Relaxed structures: Cmcm TiSi2(010) on P63/mcm Ta5N6(10-10)

4 cells of TiSi2(010) on 1 of Ta5N6(10-10), with [10-1] along [1-210]; the film is strained by +4.2% and +2.9% in the plane and −1.6% along its normal. The learned potential PET-MAD placed the film on the substrate, for up to three pairs of terminations. DFT then relaxed up to 6 Å on each side of the interface, with the rest of the substrate held and the rest of the film rigid, and the same atoms of each slab alone.

The interface (36 N, 32 Si, 30 Ta and 16 Ti atoms), relaxed in r2SCAN+rVV10:
114
Lattice="5.175 0 0 0 10.404 0 0 0 38.4" pbc="T T F"
N 0.755 1.296 6.762
Ta 4.464 2.599 6.809
N 0.753 3.904 6.767
N 4.422 6.496 6.769
Ta 0.707 7.8 6.815
N 4.42 9.104 6.77
Ta 0.002 0.002 7.996
Ta 5.173 5.198 8
Ta 1.764 2.6 8.129
Ta 3.412 7.803 8.132
N 3.481 1.267 8.152
N 3.478 3.93 8.154
N 1.696 6.47 8.154
N 1.696 9.133 8.156
N 0.917 1.269 9.646
N 0.918 3.928 9.645
N 4.258 6.473 9.647
N 4.256 9.13 9.645
Ta 2.588 0.004 9.668
Ta 4.379 2.598 9.733
Ta 2.589 5.204 9.665
Ta 0.797 7.801 9.736
N 3.441 1.254 11.162
Ta 1.708 2.6 11.166
N 3.442 3.945 11.16
N 1.736 6.459 11.161
Ta 3.468 7.803 11.168
N 1.734 9.145 11.16
Ta 4.337 2.601 12.614
Ta 0.838 7.803 12.614
Ta 2.587 0 12.657
N 0.881 1.263 12.689
N 0.881 3.939 12.689
Ta 2.587 5.202 12.657
N 4.294 6.465 12.689
N 4.294 9.141 12.689
N 3.469 1.251 14.11
N 3.469 3.952 14.111
N 1.707 6.452 14.111
N 1.706 9.153 14.111
Ta 0 -0.001 14.186
Ta 1.743 2.601 14.184
Ta 0 5.202 14.19
Ta 3.432 7.803 14.185
Ta 4.261 2.605 15.618
Ta 0.915 7.799 15.618
N 0.814 1.261 15.655
N 0.811 3.946 15.656
N 4.365 6.458 15.656
N 4.362 9.143 15.655
N 3.459 1.285 17.13
Ta 1.768 2.608 17.099
N 3.459 3.929 17.138
N 1.718 6.475 17.138
Ta 3.408 7.795 17.099
N 1.718 9.118 17.13
Ta 0.001 0 17.223
Ta 0.001 5.201 17.241
Ta 2.589 -0.001 18.598
Ta 4.353 2.594 18.593
Ta 2.588 5.202 18.622
Ta 0.823 7.809 18.593
N 0.874 1.271 18.653
N 0.866 3.933 18.68
N 4.31 6.471 18.68
N 4.303 9.132 18.653
Ti 1.747 2.606 20.01
Ti 3.429 7.798 20.012
Ti 0.003 5.203 20.328
Ti 0.004 10.402 20.281
Si 2.591 0 21.112
Si 4.649 2.508 21.14
Si 0.528 7.892 21.14
Si 2.591 5.201 21.173
Si 1.2 1.353 22.436
Si 3.981 9.049 22.437
Si 3.828 3.925 22.773
Si 1.353 6.477 22.772
Ti 3.836 1.251 23.199
Ti 1.243 3.871 23.155
Ti 3.938 6.531 23.155
Ti 1.345 9.151 23.198
Si 2.561 2.596 25.141
Si 0.003 5.201 25.14
Si 2.62 7.806 25.141
Si 0.003 10.403 25.138
Si 5.165 2.579 25.16
Si 2.591 5.201 25.159
Si 0.016 7.823 25.16
Si 2.59 10.403 25.172
Ti 1.297 1.3 27.1
Ti 3.884 3.901 27.1
Ti 1.297 6.502 27.1
Ti 3.884 9.103 27.1
Si 3.886 1.299 27.676
Si 1.299 3.9 27.676
Si 3.886 6.501 27.676
Si 1.299 9.102 27.676
Si 0.004 -0.001 29.289
Si 2.591 2.6 29.289
Si 0.004 5.201 29.289
Si 2.591 7.802 29.289
Ti 0.004 2.598 29.728
Ti 2.592 5.199 29.728
Ti 0.004 7.8 29.728
Ti 2.592 10.401 29.728
Si 1.296 1.301 31.711
Si 3.89 1.294 31.735
Si 1.303 3.895 31.735
Si 3.884 3.902 31.711
Si 1.296 6.503 31.711
Si 3.89 6.496 31.735
Si 1.303 9.097 31.735
Si 3.884 9.104 31.711

The strained slab of Cmcm TiSi2(010) alone (32 Si and 16 Ti atoms), relaxed in r2SCAN+rVV10:
48
Lattice="5.175 0 0 0 10.404 0 0 0 24" pbc="T T F"
Ti 2.596 2.596 6.454
Ti 0.008 5.197 6.454
Ti 2.596 7.798 6.454
Ti 0.008 10.399 6.454
Si 0.008 2.596 6.574
Si 2.595 5.197 6.574
Si 0.008 7.798 6.574
Si 2.595 10.399 6.574
Si 1.302 1.296 8.304
Si 3.889 3.897 8.304
Si 1.302 6.498 8.304
Si 3.889 9.099 8.304
Ti 3.889 1.296 8.915
Ti 1.302 3.897 8.915
Ti 3.889 6.498 8.915
Ti 1.302 9.099 8.915
Si 0.008 2.596 10.907
Si 2.595 2.596 10.871
Si 0.008 5.197 10.871
Si 2.595 5.197 10.907
Si 0.008 7.798 10.907
Si 2.595 7.798 10.871
Si 0.008 10.399 10.871
Si 2.595 10.399 10.907
Ti 1.302 1.296 12.852
Ti 3.889 3.897 12.852
Ti 1.302 6.498 12.852
Ti 3.889 9.099 12.852
Si 3.891 1.295 13.429
Si 1.304 3.896 13.429
Si 3.891 6.497 13.429
Si 1.304 9.098 13.429
Si 2.596 2.597 15.042
Si 0.009 5.198 15.042
Si 2.596 7.799 15.042
Si 0.009 10.4 15.042
Ti 0.009 2.595 15.481
Ti 2.597 5.196 15.481
Ti 0.009 7.797 15.481
Ti 2.597 10.398 15.481
Si 1.301 1.297 17.464
Si 3.895 1.291 17.488
Si 1.308 3.892 17.488
Si 3.889 3.898 17.464
Si 1.301 6.499 17.464
Si 3.895 6.493 17.488
Si 1.308 9.094 17.488
Si 3.889 9.1 17.464

The interface (36 N, 32 Si, 30 Ta and 16 Ti atoms), relaxed in r2SCAN+rVV10:
114
Lattice="5.175 0 0 0 10.404 0 0 0 38.4" pbc="T T F"
N 0.755 1.296 6.539
N 0.753 3.904 6.543
N 4.422 6.496 6.545
N 4.42 9.104 6.547
Ta 4.464 2.599 6.585
Ta 0.707 7.8 6.591
Ta 0.002 0.002 7.773
Ta 5.173 5.198 7.777
N 3.481 1.267 7.929
Ta 1.764 2.6 7.905
N 3.478 3.93 7.93
N 1.696 6.47 7.931
Ta 3.412 7.803 7.908
N 1.696 9.133 7.933
Ta 2.588 0.004 9.444
N 0.917 1.269 9.423
N 0.918 3.928 9.421
Ta 2.589 5.204 9.442
N 4.258 6.473 9.424
N 4.256 9.13 9.421
Ta 4.379 2.598 9.51
Ta 0.797 7.801 9.512
N 3.441 1.254 10.939
Ta 1.708 2.6 10.943
N 3.442 3.945 10.936
N 1.736 6.459 10.937
Ta 3.468 7.803 10.944
N 1.734 9.145 10.936
Ta 2.587 0 12.433
Ta 4.337 2.601 12.39
Ta 2.587 5.202 12.433
Ta 0.838 7.803 12.39
N 0.881 1.263 12.465
N 0.881 3.939 12.465
N 4.294 6.465 12.465
N 4.294 9.141 12.465
N 3.474 1.25 13.89
N 3.474 3.947 13.888
N 1.701 6.457 13.888
N 1.701 9.154 13.89
Ta 0 0 13.983
Ta 1.756 2.596 13.964
Ta 0 5.203 13.96
Ta 3.419 7.808 13.965
N 0.85 1.244 15.429
Ta 4.288 2.591 15.405
N 0.865 3.926 15.402
N 4.31 6.478 15.403
Ta 0.887 7.813 15.405
N 4.325 9.161 15.429
Ta 1.799 2.585 16.869
Ta 0 5.202 16.87
Ta 3.376 7.82 16.869
Ta 0 0 16.991
N 3.484 1.277 16.962
N 3.49 3.921 16.952
N 1.684 6.484 16.952
N 1.692 9.128 16.962
N 0.912 3.965 18.284
N 4.263 6.439 18.284
N 0.917 1.25 18.43
Ta 4.47 2.58 18.404
Ta 0.705 7.825 18.404
N 4.258 9.154 18.431
Ta 2.587 0.001 18.504
Ta 2.588 5.202 18.465
Si 1.063 3.978 20.178
Si 4.112 6.428 20.177
Si 3.688 1.294 20.489
Si 1.487 9.112 20.489
Ti 1.132 1.35 20.814
Ti 4.043 9.056 20.814
Ti 3.744 3.897 20.967
Ti 1.43 6.51 20.967
Si 2.587 0.002 22.826
Si 0 0.001 22.867
Si 2.513 2.603 22.875
Si 5.126 2.612 22.861
Si 0 5.203 22.89
Si 2.587 5.203 22.912
Si 0.049 7.795 22.861
Si 2.662 7.804 22.875
Ti 3.868 1.301 24.839
Ti 1.308 9.107 24.839
Ti 1.279 3.9 24.884
Ti 3.896 6.507 24.884
Si 1.294 1.302 25.429
Si 3.881 3.903 25.429
Si 1.294 6.504 25.429
Si 3.881 9.105 25.429
Si 2.588 0.002 26.981
Si 0.001 2.603 26.981
Si 2.588 5.204 26.981
Si 0.001 7.805 26.981
Ti 0.001 0.001 27.525
Ti 2.588 2.602 27.525
Ti 0.001 5.203 27.525
Ti 2.588 7.804 27.525
Si 1.299 1.308 29.531
Si 3.885 1.305 29.511
Si 1.298 3.906 29.511
Si 3.886 3.909 29.531
Si 1.299 6.51 29.531
Si 3.885 6.507 29.511
Si 1.298 9.108 29.511
Si 3.886 9.111 29.531
Ti 5.173 2.598 31.471
Ti 2.585 5.199 31.471
Ti 5.173 7.8 31.471
Ti 2.585 10.401 31.471
Si 2.587 2.596 31.972
Si 5.174 5.197 31.972
Si 2.587 7.798 31.972
Si 5.174 10.399 31.972

The strained slab of Cmcm TiSi2(010) alone (32 Si and 16 Ti atoms), relaxed in r2SCAN+rVV10:
48
Lattice="5.175 0 0 0 10.404 0 0 0 25.6" pbc="T T F"
Si 3.881 1.302 7.103
Si 1.294 3.904 7.103
Si 3.881 6.504 7.103
Si 1.294 9.106 7.103
Ti 1.293 1.303 7.517
Ti 3.881 3.904 7.517
Ti 1.293 6.505 7.517
Ti 3.881 9.106 7.517
Si 0 0.003 9.465
Si 2.588 0.003 9.472
Si 0 2.604 9.472
Si 2.587 2.604 9.465
Si 0 5.205 9.465
Si 2.588 5.205 9.472
Si 0 7.806 9.472
Si 2.587 7.806 9.465
Ti 3.882 1.304 11.45
Ti 1.294 3.905 11.45
Ti 3.882 6.506 11.45
Ti 1.294 9.107 11.45
Si 1.294 1.304 12.029
Si 3.881 3.905 12.029
Si 1.294 6.506 12.029
Si 3.881 9.107 12.029
Si 2.588 0.004 13.581
Si 0.001 2.605 13.581
Si 2.588 5.206 13.581
Si 0.001 7.807 13.581
Ti 0.001 0.003 14.124
Ti 2.588 2.604 14.124
Ti 0.001 5.205 14.124
Ti 2.588 7.806 14.124
Si 1.299 1.31 16.131
Si 3.885 1.307 16.111
Si 1.298 3.908 16.111
Si 3.886 3.911 16.131
Si 1.299 6.512 16.131
Si 3.885 6.509 16.111
Si 1.298 9.11 16.111
Si 3.886 9.113 16.131
Ti 2.585 -0.001 18.07
Ti 5.173 2.6 18.07
Ti 2.585 5.201 18.07
Ti 5.173 7.802 18.07
Si 2.587 2.598 18.572
Si 5.174 5.199 18.572
Si 2.587 7.8 18.572
Si 5.174 10.401 18.572

The interface (36 N, 32 Si, 30 Ta and 16 Ti atoms), relaxed in r2SCAN+rVV10:
114
Lattice="5.175 0 0 0 10.404 0 0 0 38.4" pbc="T T F"
N 0.755 1.296 6.825
N 0.753 3.904 6.83
N 4.422 6.496 6.832
N 4.42 9.104 6.833
Ta 4.464 2.599 6.871
Ta 0.707 7.8 6.878
Ta 0.002 0.002 8.059
Ta 5.173 5.198 8.063
N 3.481 1.267 8.215
Ta 1.764 2.6 8.192
N 3.478 3.93 8.217
N 1.696 6.47 8.217
Ta 3.412 7.803 8.194
N 1.696 9.133 8.219
Ta 2.588 0.004 9.731
N 0.917 1.269 9.709
N 0.918 3.928 9.707
Ta 2.589 5.204 9.728
N 4.258 6.473 9.71
N 4.256 9.13 9.707
Ta 4.379 2.598 9.796
Ta 0.797 7.801 9.799
N 3.441 1.254 11.225
Ta 1.708 2.6 11.229
N 3.442 3.945 11.223
N 1.736 6.459 11.224
Ta 3.468 7.803 11.23
N 1.734 9.145 11.223
Ta 2.587 0 12.719
Ta 4.337 2.601 12.677
Ta 2.587 5.202 12.719
Ta 0.838 7.803 12.677
N 0.881 1.263 12.752
N 0.881 3.939 12.752
N 4.294 6.465 12.752
N 4.294 9.141 12.752
N 3.472 1.251 14.177
Ta 1.746 2.602 14.25
N 3.472 3.951 14.176
N 1.703 6.453 14.177
N 1.703 9.153 14.177
Ta 0 -0.001 14.261
Ta 0 5.202 14.255
Ta 3.429 7.802 14.25
N 0.836 1.265 15.713
Ta 4.271 2.602 15.681
N 0.836 3.942 15.715
N 4.338 6.461 15.715
Ta 0.904 7.802 15.681
N 4.339 9.139 15.714
Ta 0 0 17.228
N 3.473 1.284 17.21
Ta 1.776 2.601 17.165
N 3.477 3.919 17.212
Ta 0 5.202 17.23
N 1.698 6.485 17.213
Ta 3.399 7.803 17.166
N 1.701 9.12 17.21
Ta 4.434 2.597 18.641
Ta 0.741 7.807 18.641
Ta 2.587 0 18.719
N 0.903 1.249 18.694
N 0.902 3.95 18.695
Ta 2.588 5.202 18.724
N 4.273 6.454 18.696
N 4.271 9.155 18.694
Si 1.122 1.294 20.581
Si 1.129 3.916 20.579
Si 4.047 6.487 20.579
Si 4.054 9.111 20.581
Si 3.699 1.279 20.77
Si 3.7 3.921 20.767
Si 1.476 6.482 20.767
Si 1.476 9.126 20.77
Ti 0 0.001 22.533
Ti 2.426 2.608 22.548
Ti 0 5.202 22.53
Ti 2.75 7.797 22.547
Si 2.587 0 23.147
Si 2.588 5.202 23.137
Si 5.089 2.591 23.177
Si 0.086 7.813 23.177
Si 1.281 1.299 24.725
Si 3.861 3.91 24.746
Si 1.314 6.494 24.746
Si 3.894 9.106 24.725
Ti 3.882 1.301 25.252
Ti 1.294 3.902 25.252
Ti 3.882 6.503 25.252
Ti 1.294 9.104 25.252
Si 0.001 -0.001 27.213
Si 2.588 0.002 27.231
Si 0 2.603 27.231
Si 2.589 2.6 27.213
Si 0.001 5.201 27.213
Si 2.588 5.204 27.231
Si 0 7.805 27.231
Si 2.589 7.802 27.213
Ti 1.29 1.298 29.175
Ti 3.878 3.899 29.175
Ti 1.29 6.5 29.175
Ti 3.878 9.101 29.175
Si 3.88 1.296 29.756
Si 1.292 3.897 29.756
Si 3.88 6.498 29.756
Si 1.292 9.099 29.756
Si 2.583 2.596 31.459
Si 5.17 5.197 31.459
Si 2.583 7.798 31.459
Si 5.17 10.399 31.459
Ti 5.172 2.595 31.605
Ti 2.585 5.196 31.605
Ti 5.172 7.797 31.605
Ti 2.585 10.398 31.605

The strained slab of Cmcm TiSi2(010) alone (32 Si and 16 Ti atoms), relaxed in r2SCAN+rVV10:
48
Lattice="5.175 0 0 0 10.404 0 0 0 24" pbc="T T F"
Si 1.285 1.293 6.426
Si 3.883 3.906 6.426
Si 1.287 6.498 6.425
Si 3.884 9.108 6.426
Si 3.884 1.294 6.474
Si 1.288 3.906 6.474
Si 3.881 6.498 6.473
Si 1.286 9.108 6.473
Ti 5.172 -0.001 8.508
Ti 2.585 2.6 8.497
Ti 5.172 5.201 8.506
Ti 2.584 7.803 8.498
Si 2.585 -0.001 8.906
Si 5.172 2.6 8.906
Si 2.584 5.201 8.905
Si 5.172 7.802 8.905
Si 1.292 1.301 10.551
Si 3.877 3.9 10.551
Si 1.291 6.502 10.551
Si 3.877 9.102 10.551
Ti 3.878 1.3 11.141
Ti 1.29 3.901 11.141
Ti 3.878 6.502 11.141
Ti 1.29 9.103 11.141
Si 2.584 0.002 13.119
Si 2.585 2.599 13.101
Si 5.172 2.603 13.119
Si 2.584 5.204 13.119
Si 5.173 5.2 13.101
Si 2.585 7.801 13.101
Si 5.172 7.805 13.119
Si 5.173 10.402 13.101
Ti 1.286 1.297 15.063
Ti 3.874 3.898 15.063
Ti 1.286 6.499 15.063
Ti 3.874 9.1 15.063
Si 3.876 1.295 15.644
Si 1.289 3.896 15.644
Si 3.876 6.497 15.644
Si 1.289 9.098 15.644
Si 2.579 2.596 17.348
Si 5.167 5.197 17.348
Si 2.579 7.798 17.348
Si 5.167 10.399 17.348
Ti 5.168 2.594 17.494
Ti 2.581 5.195 17.494
Ti 5.168 7.796 17.494
Ti 2.581 10.397 17.494
